Relaxed structures: Pnma NiSi(001) on P21/m TaS3(10-1)

3 cells of NiSi(001) on 1 of TaS3(10-1), with [010] along [010]; the film is strained by +0.6% and −2.5% in the plane and +1.1% along its normal. The learned potential PET-MAD placed the film on the substrate, for up to three pairs of terminations. DFT then relaxed up to 6 Å on each side of the interface, with the rest of the substrate held and the rest of the film rigid, and the same atoms of each slab alone.

The interface (30 Ni, 36 S, 30 Si and 12 Ta atoms), relaxed in r2SCAN+rVV10:
108
Lattice="3.3477 0 0 0 14.9459 0 0 0 44.8" pbc="T T F"
S 0.836 9.718 7.131
S 2.508 0.21 7.847
S 2.514 3.024 7.876
S 2.509 12.326 7.957
S 2.507 5.113 8.146
S 0.835 8.158 8.492
Ta 2.509 9.973 8.996
Ta 0.835 13.844 9.073
Ta 0.837 3.886 9.563
S 0.838 1.412 10.261
S 0.837 11.243 10.313
S 0.836 6.194 10.687
S 2.51 13.888 10.957
S 2.511 8.822 11.32
S 2.511 3.73 11.393
Ta 2.511 1.255 12.09
Ta 2.511 6.221 12.565
Ta 0.837 10.091 12.636
S 2.511 11.911 13.114
S 0.837 0.037 13.505
S 0.837 7.744 13.693
S 0.837 2.124 13.763
S 0.837 4.911 13.809
S 2.511 10.363 14.488
S 0.837 12.991 16.113
S 2.511 3.497 16.792
S 2.511 6.283 16.838
S 2.511 0.664 16.908
S 2.511 8.37 17.096
S 0.837 11.442 17.486
Ta 0.837 2.186 18.035
Ta 2.511 13.263 17.965
Ta 0.837 7.153 18.51
S 0.837 4.685 19.189
S 0.837 14.487 19.312
S 0.837 9.46 19.647
S 2.511 2.254 19.878
S 2.511 6.989 20.355
S 2.511 12.106 20.403
Ta 2.511 4.524 21.017
Ta 2.511 9.405 21.486
Ta 0.837 13.427 21.812
S 2.511 0.286 21.947
S 0.837 3.286 22.462
S 0.837 5.408 22.702
S 0.836 10.942 22.657
S 0.837 8.107 22.823
S 2.51 13.307 23.687
Si 0.835 10.753 24.945
Si 0.835 0.92 25.111
Si 0.835 5.783 25.06
Ni 2.508 2.337 25.53
Ni 2.508 7.289 25.548
Ni 2.509 12.23 25.548
Ni 2.508 14.787 26.143
Ni 2.509 4.86 26.197
Ni 2.509 9.819 26.161
Si 0.835 3.336 26.677
Si 0.835 8.316 26.682
Si 0.835 13.222 26.755
Si 2.508 1.502 27.68
Si 2.508 6.512 27.718
Si 2.509 11.454 27.721
Ni 0.835 4.952 28.273
Ni 0.835 9.92 28.291
Ni 0.835 14.905 28.265
Ni 0.834 2.458 28.925
Ni 0.834 7.45 28.947
Ni 0.835 12.427 28.965
Si 2.508 4.016 29.53
Si 2.508 8.999 29.543
Si 2.508 13.984 29.536
Si 0.834 0.82 30.475
Si 0.834 5.802 30.475
Si 0.834 10.784 30.475
Ni 2.508 2.372 31.082
Ni 2.508 7.354 31.082
Ni 2.508 12.336 31.082
Ni 2.508 4.863 31.745
Ni 2.508 9.845 31.745
Ni 2.508 14.827 31.745
Si 0.835 3.311 32.351
Si 0.835 8.293 32.351
Si 0.835 13.274 32.351
Si 2.511 1.522 33.28
Si 2.511 6.504 33.28
Si 2.511 11.486 33.28
Ni 0.837 4.957 33.888
Ni 0.837 9.939 33.888
Ni 0.837 14.921 33.888
Ni 0.836 2.448 34.533
Ni 0.836 7.43 34.533
Ni 0.836 12.412 34.533
Si 2.511 3.991 35.098
Si 2.511 8.973 35.098
Si 2.511 13.955 35.098
Si 0.835 0.813 36.133
Si 0.835 5.795 36.133
Si 0.835 10.777 36.133
Ni 2.509 2.327 36.612
Ni 2.509 7.309 36.612
Ni 2.509 12.291 36.612
Ni 2.509 4.779 37.265
Ni 2.509 9.761 37.265
Ni 2.509 14.743 37.265
Si 0.836 3.315 37.697
Si 0.836 8.297 37.697
Si 0.836 13.279 37.697

The strained slab of Pnma NiSi(001) alone (30 Ni and 30 Si atoms), relaxed in r2SCAN+rVV10:
60
Lattice="3.3477 0 0 0 14.9459 0 0 0 25.6" pbc="T T F"
Si 0.832 0.864 6.429
Si 0.832 5.846 6.429
Si 0.832 10.828 6.43
Ni 2.506 2.344 6.941
Ni 2.506 7.326 6.941
Ni 2.506 12.308 6.941
Ni 2.506 4.884 7.561
Ni 2.506 9.866 7.561
Ni 2.506 14.848 7.561
Si 0.833 3.354 8.069
Si 0.833 8.335 8.069
Si 0.833 13.318 8.069
Si 2.506 1.546 9.083
Si 2.506 6.527 9.083
Si 2.506 11.509 9.084
Ni 0.832 4.98 9.667
Ni 0.832 9.962 9.667
Ni 0.832 14.944 9.667
Ni 0.832 2.499 10.33
Ni 0.832 7.481 10.33
Ni 0.832 12.463 10.33
Si 2.506 4.049 10.919
Si 2.506 9.031 10.919
Si 2.506 14.013 10.919
Si 0.832 0.856 11.86
Si 0.832 5.838 11.86
Si 0.832 10.82 11.86
Ni 2.506 2.408 12.467
Ni 2.506 7.39 12.467
Ni 2.506 12.372 12.467
Ni 2.506 4.899 13.131
Ni 2.506 9.881 13.131
Ni 2.506 14.863 13.131
Si 0.832 3.347 13.737
Si 0.832 8.329 13.737
Si 0.832 13.311 13.737
Si 2.509 1.559 14.666
Si 2.509 6.54 14.666
Si 2.509 11.523 14.666
Ni 0.835 0.011 15.273
Ni 0.835 4.993 15.273
Ni 0.835 9.975 15.273
Ni 0.834 2.485 15.918
Ni 0.834 7.466 15.918
Ni 0.834 12.448 15.918
Si 2.508 4.027 16.484
Si 2.508 9.009 16.484
Si 2.508 13.991 16.484
Si 0.833 0.85 17.518
Si 0.833 5.832 17.518
Si 0.833 10.814 17.518
Ni 2.506 2.364 17.998
Ni 2.506 7.345 17.998
Ni 2.506 12.327 17.998
Ni 2.507 4.816 18.651
Ni 2.507 9.797 18.651
Ni 2.507 14.779 18.651
Si 0.834 3.352 19.082
Si 0.834 8.334 19.082
Si 0.834 13.316 19.082
